Relaxed structures: Im-3m Nb(111) on Fm-3m Na2Se(111)

1 cell of Nb(111) on 1 of Na2Se(111), with [1-10] along [10-1]; the film is strained by +2.2% and +2.2% in the plane and −3.2% along its normal. The learned potential PET-MAD placed the film on the substrate, for up to three pairs of terminations. DFT then relaxed up to 6 Å on each side of the interface, with the rest of the substrate held and the rest of the film rigid, and the same atoms of each slab alone.

The interface (Na10Nb13Se5), relaxed in r2SCAN+rVV10:
28
Lattice="4.7628 0 0 -2.3814 4.1247 0 0 0 43.2" pbc="T T F"
Na 2.386 1.377 6.745
Se 0.006 2.751 7.617
Na 0.01 0.006 8.639
Na -0.005 2.747 10.565
Se 0 0 11.54
Na 2.381 1.375 12.513
Na 0 0 14.457
Se 2.381 1.375 15.429
Na 0 2.75 16.401
Na 2.381 1.375 18.346
Se 0 2.75 19.318
Na 2.379 4.123 20.248
Na -0.012 2.74 22.28
Se 2.368 4.114 23.137
Na 2.366 1.362 24.155
Nb 2.365 4.108 25.871
Nb -0.024 2.731 26.677
Nb 2.348 1.357 27.441
Nb 2.36 4.101 28.48
Nb -0.017 2.721 29.362
Nb 2.37 1.342 30.288
Nb 2.379 4.088 31.188
Nb -0.004 2.713 32.115
Nb 2.377 1.339 33.038
Nb 2.377 4.089 33.926
Nb 0.002 2.714 34.967
Nb 2.382 1.339 35.739
Nb 2.38 4.09 36.414

The strained slab of Im-3m Nb(111) alone (Nb13), relaxed in r2SCAN+rVV10:
13
Lattice="4.7628 0 0 -2.3814 4.1247 0 0 0 24" pbc="T T F"
Nb 2.338 4.106 6.812
Nb -0.04 2.728 7.516
Nb 2.335 1.355 8.254
Nb 2.337 4.104 9.3
Nb -0.041 2.727 10.205
Nb 2.343 1.35 11.101
Nb 2.353 4.094 12.001
Nb -0.03 2.72 12.928
Nb 2.35 1.345 13.852
Nb 2.351 4.095 14.739
Nb -0.024 2.72 15.78
Nb 2.356 1.345 16.553
Nb 2.353 4.096 17.228
